Relaxed structures: amorphous Nb64Zr36 oxide

A learned potential made each cell by melting and quenching, and DFT then relaxed it at 0 K.

A cell of the glass, with its volume free (Nb20O72Zr11), relaxed in r2SCAN+rVV10:
103
Lattice="11.0221 0 0 0 11.0221 0 0 0 11.0221" pbc="T T T"
O 4.574 5.899 0.085
O 0.147 7.382 0.235
Nb 2.025 3.38 0.316
O 0.044 3.541 0.365
O 8.289 5.652 0.391
O 4.922 8.748 0.481
O 7.014 10.347 0.544
O 5.594 1.605 0.618
Nb 6.213 4.891 0.648
Nb 5.082 10.872 0.688
Zr 1.856 0.19 0.9
O 8.732 8.552 1.025
Zr 9.327 4.194 1.264
O 2.779 7.385 1.386
O 0.024 1.165 1.517
O 2.659 2.146 1.526
Nb 1.282 6.379 1.532
O 7.38 3.559 1.647
O 6.338 6.462 1.722
Nb 4.741 7.501 1.871
O 5.071 3.802 1.971
O 1.128 9.622 1.955
O 3.546 10.776 1.996
O 2.108 4.627 2.105
O 8.179 1.008 2.2
O 10.468 5.672 2.263
Zr 7.982 9.838 2.347
Nb 6.217 2.084 2.525
O 5.885 0.019 2.658
Nb 9.864 1.329 2.981
O 9.706 3.175 2.976
O 9.943 10.304 3.017
O 4.135 6.011 3.153
O 6.647 8.448 3.165
O 1.052 7.241 3.442
Zr 3.598 3.991 3.467
O 4.09 8.467 3.459
O 4.556 1.949 3.598
Nb 0.361 9.111 3.562
O 9.695 7.979 3.914
Zr 4.055 10.909 3.976
O 7.209 2.326 4.095
Nb 10.194 6.181 4.172
O 8.506 5.354 4.313
O 1.996 10.095 4.293
O 2.142 2.81 4.41
O 7.902 10.235 4.528
O 10.396 1.321 4.822
Nb 3.775 7.007 4.878
Nb 6.74 8.964 4.995
O 5.485 4.05 5.075
O 0.31 5.056 5.142
Zr 7.57 3.881 5.253
O 3.271 5.246 5.305
O 5.276 10.033 5.345
O 5.478 7.16 5.603
O 0.11 9.326 5.58
O 3.107 0.567 5.753
O 2.716 8.182 5.957
Nb 1.995 2.185 6.101
Nb 1.889 9.922 6.302
O 10.165 6.763 6.353
O 7.736 8.158 6.536
O 8.61 2.704 6.568
Nb 9.991 1.317 6.702
O 0.893 0.641 6.809
O 0.457 3.165 6.775
Nb 4.9 4.005 6.884
O 9.291 10.704 6.941
O 7.063 4.926 7.017
O 3.261 3.075 7.13
Nb 0.031 5.114 7.146
Zr 9.78 8.628 7.169
O 5.972 2.788 7.625
Zr 6.502 6.831 7.621
O 0.757 9.105 7.858
O 3.146 10.122 7.868
O 4.661 5.572 7.978
O 1.511 5.634 8.115
O 9.616 4.621 8.219
O 5.134 8.194 8.282
O 10.268 1.809 8.597
Zr 7.872 3.371 8.643
O 7.665 1.303 8.824
O 10.271 7.55 8.938
O 8.485 9.281 9.011
Nb 4.147 9.413 9.196
O 7.396 6.891 9.299
Zr 3.234 5.67 9.536
O 2.748 7.883 9.623
O 5.668 10.557 9.589
Nb 0.898 8.409 9.685
Nb 7.713 10.764 9.771
O 6.543 4.226 9.944
O 3.282 3.7 9.973
O 1.348 1.721 10.379
Nb 10.393 1.792 10.428
O 0.814 10.031 10.415
O 8.893 3.024 10.513
Zr 8.9 7.383 10.528
O 3.417 10.756 10.594
O 9.324 0.276 10.72
O 1.699 5.415 10.866

A cell of the glass, with its volume free (Nb20O72Zr11), relaxed in r2SCAN+rVV10:
103
Lattice="11.1347 0 0 0 11.1347 0 0 0 11.1347" pbc="T T T"
O 0.122 7.939 0.053
O 7.312 0.187 0.249
O 1.188 2.277 0.23
Nb 10.757 3.408 0.236
O 4.577 5.65 0.329
Zr 3.403 2.458 0.548
O 2.294 6.622 0.837
O 7.034 4.692 1.021
O 4.846 10.261 0.952
O 9.825 0.038 1.203
Nb 0.755 0.564 1.23
O 1.87 10.063 1.208
O 5.156 2.234 1.449
O 7.363 8.892 1.567
O 10.726 4.691 1.658
Zr 6.078 0.58 1.796
Zr 0.354 6.825 1.818
O 3.07 3.991 1.872
O 10.6 2.147 1.992
O 2.495 1.183 2.107
O 9.487 7.191 2.114
Nb 3.358 5.757 2.18
Nb 3.537 9.788 2.389
O 3.97 8.057 2.634
O 5.293 5.794 2.687
Nb 6.98 4.744 2.919
Nb 9.432 0.651 3.036
O 0.786 8.314 3.028
Nb 8.303 8.284 2.999
O 7.618 0.885 3.077
O 8.597 3.827 3.073
O 1.526 5.726 3.128
O 0.363 0.126 3.183
O 5.041 10.778 3.393
Nb 10.484 3.591 3.522
O 9.351 9.92 3.568
O 7.481 6.402 3.66
O 2.557 10.287 3.939
O 1.236 3.158 4.02
Zr 2.108 1.254 4.234
O 6.027 3.742 4.297
O 3.569 5.952 4.335
O 6.769 8.688 4.256
O 9.875 1.972 4.375
Zr 5.364 7.054 4.373
Zr 0.362 9.552 4.469
O 10.51 5.014 4.681
O 9.907 7.795 4.762
O 3.766 2.019 4.979
Zr 1.922 4.993 5.08
O 4.459 8.661 5.349
Zr 5.956 10.326 5.295
O 6.278 1.247 5.549
O 1.063 0.416 5.71
Nb 5.322 2.761 5.786
Nb 10.226 6.567 6.043
O 5.825 6.175 6.084
O 0.977 6.418 6.135
O 1.538 9.057 6.135
O 10.249 9.971 6.238
O 3.638 4.248 6.457
O 7.551 9.98 6.547
O 0.882 3.823 6.584
O 8.574 5.654 6.601
Nb 3.315 9.145 6.811
O 4.654 10.623 6.801
O 6.722 3.603 7.153
Nb 0.456 10.642 7.402
Nb 6.969 5.954 7.546
O 9.877 7.725 7.532
O 4.642 2.145 7.762
Nb 8.697 9.207 7.756
O 2.551 10.762 7.932
O 9.564 3.459 8.027
O 7.325 7.68 7.962
O 3.719 7.915 8.028
O 0.221 1.298 8.074
Nb 0.335 3.145 8.139
Nb 3.54 4.163 8.363
Nb 7.82 2.967 8.586
O 9.914 10.514 8.564
Nb 4.122 0.545 8.65
O 8.034 1.163 8.692
O 0.833 9.135 8.656
O 2.189 2.922 8.769
O 5.188 5.446 8.783
O 2.577 5.595 8.965
O 7.575 5.021 9.308
O 5.44 10.585 9.3
O 8.102 9.513 9.667
O 0.144 4.274 9.853
Zr 3.781 6.938 10.029
O 6.621 2.862 10.122
O 4.278 3.567 10.196
Zr 9.046 0.241 10.286
O 3.395 0.927 10.312
O 5.637 7.688 10.288
O 2.978 8.73 10.429
Nb 6.021 4.614 10.522
Nb 1.196 9.207 10.465
O 9.4 2.363 10.641
O 0.316 11.005 10.6
Zr 6.337 9.409 10.727

A cell of the glass, with its volume free (Nb20O72Zr11), relaxed in r2SCAN+rVV10:
103
Lattice="11.2659 0 0 0 11.2659 0 0 0 11.2659" pbc="T T T"
Nb 3.63 5.647 0.149
O 10.281 5.884 0.098
O 5.731 5.989 0.106
O 10.526 3.095 0.166
O 1.369 1.035 0.296
Nb 0.809 10.254 0.386
O 10.358 0.256 0.452
O 7.518 10.156 0.744
Nb 0.391 4.632 0.956
O 10.702 9.056 1.013
O 4.112 4.169 1.183
O 8.299 1.47 1.461
Zr 8.628 3.337 1.498
O 3.546 6.838 1.552
O 8.254 6.069 1.666
Zr 9.965 7.287 1.67
O 1.536 3.392 1.769
O 6.539 3.752 1.8
Nb 6.455 5.731 1.756
Zr 9.07 10.974 1.859
O 0.661 6.341 1.983
O 1.585 10.641 2.097
Nb 1.598 1.493 2.152
O 3.597 1.7 2.167
O 10.299 4.33 2.371
O 6.022 7.505 2.44
Nb 4.762 3.083 2.689
O 8.562 8.843 2.693
O 11.162 1.834 3.04
O 3.919 9.293 3.116
Nb 4.362 7.54 3.285
O 5.399 5.22 3.481
O 8.416 3.328 3.613
O 5.942 2.024 3.724
O 10.216 6.905 3.657
O 10.171 10.651 3.715
O 7.837 0.18 3.833
O 2.888 6.409 3.986
Nb 1.075 6.556 4.041
O 1.877 0.845 4.065
O 3.516 3.559 4.057
O 1.261 8.571 4.072
Zr 2.418 10.086 4.219
Zr 10.454 3.555 4.332
O 0.916 4.693 4.307
Nb 8.198 9.645 4.319
O 7.67 6.408 4.766
Nb 7.508 2.148 4.859
O 6.445 9.351 4.938
Zr 11.023 0.575 5.063
O 9.48 1.906 5.246
O 4.925 7.376 5.156
Nb 2.507 2.633 5.332
Zr 5.981 5.547 5.441
Nb 9.377 6.705 5.383
O 9.272 8.715 5.537
O 0.622 2.469 5.624
O 6.783 3.644 5.713
O 3.63 1.19 5.814
O 9.813 4.899 5.761
O 0.284 6.821 5.843
O 3.817 9.776 5.768
O 1.322 10.794 6.231
O 7.485 1.02 6.574
Nb 5.446 8.966 6.552
O 2.935 3.542 6.825
O 10.067 11.11 6.818
O 6.556 7.341 7.115
O 4.908 5.288 7.162
Nb 3.237 -0.001 7.291
O 9.215 6.973 7.384
O 7.21 9.711 7.358
Zr 0.078 6.169 7.765
O 4.298 7.859 7.841
Nb 8.389 0.099 7.887
Zr 0.181 9.882 7.974
O 4.783 10.36 8.008
O 1.672 5.208 8.23
O 2.274 9.885 8.336
O 3.095 1.427 8.412
O 0.323 7.983 8.446
Nb 8.037 8.086 8.41
O 9.265 9.596 8.623
Nb 5.215 6.256 8.663
Zr 2.62 3.595 8.808
O 10.037 4.897 8.811
O 9.501 1.348 9.015
O 7.108 5.917 8.993
O 0.898 2.594 9.335
O 7.148 0.228 9.42
O 4.232 4.673 9.579
O 6.36 8.561 9.622
Zr 3.646 9.041 9.555
O 0.323 10.948 9.671
Nb 8.792 5.5 9.987
O 3.866 7.084 10.043
O 8.756 7.491 10.096
Nb 10.914 1.584 10.218
Nb 6.44 10.205 10.55
O 8.081 4.116 10.931
O 1.862 4.99 10.948
O 2.047 9.148 10.885
O 4.625 10.314 10.855

A cell of the glass, with its volume free (Nb20O72Zr11), relaxed in r2SCAN+rVV10:
103
Lattice="11.2666 0 0 0 11.2666 0 0 0 11.2666" pbc="T T T"
Zr 8.095 1.762 0.025
O 9.195 8.802 0.22
Zr 5.245 3.691 0.379
O 9.759 3.115 0.593
Nb 9.702 6.939 0.582
O 3.732 10.942 0.715
O 5.966 1.798 0.793
O 1.403 1 1.396
O 3.434 3.473 1.489
Nb 8.23 10.06 1.502
O 6.404 10.148 1.55
O 8.756 5.671 1.666
O 1.263 9.28 1.651
Zr 1.421 3.031 1.793
O 8.287 0.858 1.966
Nb 2.26 10.779 1.971
Zr 5.317 0.444 2.183
O 0.259 4.579 2.22
O 10.547 7.465 2.212
O 5.637 4.485 2.253
O 8.025 8.268 2.362
Zr 9.699 4.022 2.524
O 9.796 10.383 2.803
O 10.951 2.078 2.861
Nb 4.239 3.894 3.312
O 3.611 11.082 3.343
O 5.044 2.139 3.432
Zr 0.066 8.947 3.356
Nb 9.622 1.016 3.531
O 3.43 5.704 3.45
O 2.285 3.1 3.655
Nb 8.773 7.11 3.65
O 6.359 0.097 3.942
O 8.722 2.715 3.932
O 1.255 10.601 3.886
O 9.199 5.206 4.214
O 1.19 7.579 4.295
O 9.865 8.212 4.616
O 3.842 8.245 4.694
Nb 2.662 6.676 4.825
O 7.426 7.204 4.888
O 9.97 0.551 5.264
Nb 5.633 1.143 5.286
O 4.228 3.928 5.329
Nb 2.541 11.083 5.318
O 3.574 1.476 5.445
O 6.672 2.769 5.522
Zr 2.08 3.05 5.685
Zr 8.422 3.904 5.766
O 1.879 5.152 5.82
O 0 3.029 5.9
O 4.415 10.608 5.988
O 1.325 1.014 6.096
O 6.713 5.127 6.106
O 6.847 0.321 6.457
Nb 4.232 8.761 6.505
O 2.112 9.702 6.603
O 3.179 7.092 6.736
O 5.995 8.314 6.662
Nb 7.406 6.953 6.834
Nb 10.695 1.518 6.925
O 9.06 2.403 7.043
Nb 5.392 3.896 6.961
O 8.992 5.635 7.068
O 5.189 2.018 7.479
O 11.042 10.825 7.63
O 2.503 3.338 7.729
O 0.648 7.299 7.693
O 4.317 5.053 7.823
O 8.557 8.035 7.817
Zr 2.176 5.62 7.951
Nb 0.599 9.262 8.186
Nb 6.421 0.586 8.328
O 6.88 3.953 8.339
O 6.445 6.49 8.472
O 4.096 8.819 8.508
O 7.885 10.584 8.509
O 0.363 2.171 8.577
O 0.386 4.854 8.701
Zr 10.271 6.401 8.674
O 10.424 8.624 9.236
Nb 2.389 2.429 9.414
O 5.145 10.972 9.379
O 2.732 0.67 9.495
O 7.055 1.735 9.534
O 9.286 4.497 9.461
O 2.955 6.406 9.583
Nb 8.306 9.146 9.606
O 1.789 9.58 9.575
Nb 7.367 5.093 9.69
Zr 4.756 7.162 9.724
O 9.576 1.736 9.828
Nb 10.605 3.229 9.971
O 6.677 8.58 9.996
O 8.539 6.737 10.114
Nb 3.625 10.061 10.051
O 3.905 3.165 10.157
O 5.654 5.54 10.687
O 10.985 6.278 10.788
O 1.172 3.098 10.871
O 4.126 8.576 11.033
O 8.272 10.888 11.009
O 7.311 3.774 11.114

A cell of the glass, with its volume free (Nb20O72Zr11), relaxed in r2SCAN+rVV10:
103
Lattice="11.377 0 0 0 11.377 0 0 0 11.377" pbc="T T T"
Nb 3.843 9.139 0.085
O 2.788 4.84 0.151
O 2.225 10 0.348
O 8.472 11.119 0.304
O 11.275 0.024 0.445
O 0.819 7.655 0.367
Zr 9.727 1.286 0.623
O 3.276 2.052 0.741
O 7.907 2.684 0.839
O 11.278 2.97 0.758
Nb 1.979 3.374 0.812
Nb 0.369 9.646 0.84
Nb 10.46 6.738 0.87
O 5.639 0.486 1.247
O 4.926 9.227 1.536
Zr 6.83 10.105 1.463
Nb 7.499 4.447 1.829
O 10.278 8.461 1.825
O 10.756 5.32 1.92
O 8.521 6.364 1.956
O 1.62 4.242 2.499
O 9.819 1.574 2.557
O 5.981 3.386 2.621
O 0.764 9.94 2.65
O 7.601 0.043 2.859
Nb 6.239 1.491 2.911
Zr 10.875 3.419 2.943
O 6.371 5.76 2.925
O 8.818 3.993 2.978
O 7.121 8.691 2.96
O 1.084 1.938 3.338
O 0.817 7.217 3.427
Nb 7.79 7.096 3.517
O 3.53 5.992 3.584
Nb 10.94 8.948 3.819
Nb 1.721 5.734 3.94
O 9.785 10.451 3.968
O 4.974 1.1 4.084
Nb 9.121 0.876 4.29
O 7.568 1.914 4.362
Zr 5.106 4.977 4.385
O 0.012 4.665 4.456
O 9.324 7.817 4.518
O 3.752 3.453 4.579
O 10.388 2.189 4.81
Nb 1.104 1.549 5.119
O 7.376 6.284 5.275
O 0.396 8.913 5.38
O 2.846 1.004 5.654
O 0.109 0.088 5.798
Nb 4.37 2.209 5.834
O 5.967 3.617 5.806
O 1.849 5.718 5.861
O 4.705 5.985 6.096
O 8.838 0.309 6.293
O 1.135 2.967 6.354
O 9.336 4.175 6.468
Zr 11.211 4.772 6.466
Zr 8.557 7.842 6.606
O 5.81 0.973 6.652
O 2.25 8.098 6.724
O 10.657 6.743 6.825
Zr 7.475 4.452 6.931
O 6.935 8.914 6.889
O 10.002 9.262 7.13
Nb 3.431 6.702 7.226
Nb 0.473 8.222 7.346
O 3.541 2.893 7.388
Nb 7.403 0.69 7.501
Nb 10.772 11.092 7.533
O 8.086 6.267 7.769
O 7.753 2.427 8.053
O 4.458 8.019 8.053
O 0.453 1.232 8.228
O 0.724 10.003 8.19
Nb 1.914 2.405 8.418
O 0.297 4.024 8.382
O 2.905 5.631 8.66
Zr 6.102 8.91 8.761
O 6.759 4.617 8.885
O 0.84 7.375 8.95
O 6.916 10.868 8.871
O 9.363 11.316 8.871
O 8.248 8.359 8.996
O 3.044 1.241 9.333
O 9.232 4.623 9.601
Nb 7.727 6.278 9.71
O 6.149 7.15 9.888
Zr 7.567 3.168 10.144
Nb 10.827 3.793 10.066
Nb 8.723 9.911 10.098
O 5.873 2.078 10.167
O 9.58 2.266 10.211
O 1.459 3.04 10.211
O 4.634 10.276 10.184
Zr 1.92 6.341 10.335
O 10.315 9.303 10.721
Zr 4.458 0.992 10.809
O 0.081 5.403 10.863
O 9.147 6.816 10.905
O 3.497 7.458 10.874
O 7.064 9.281 10.993
O 7.269 4.957 11.317
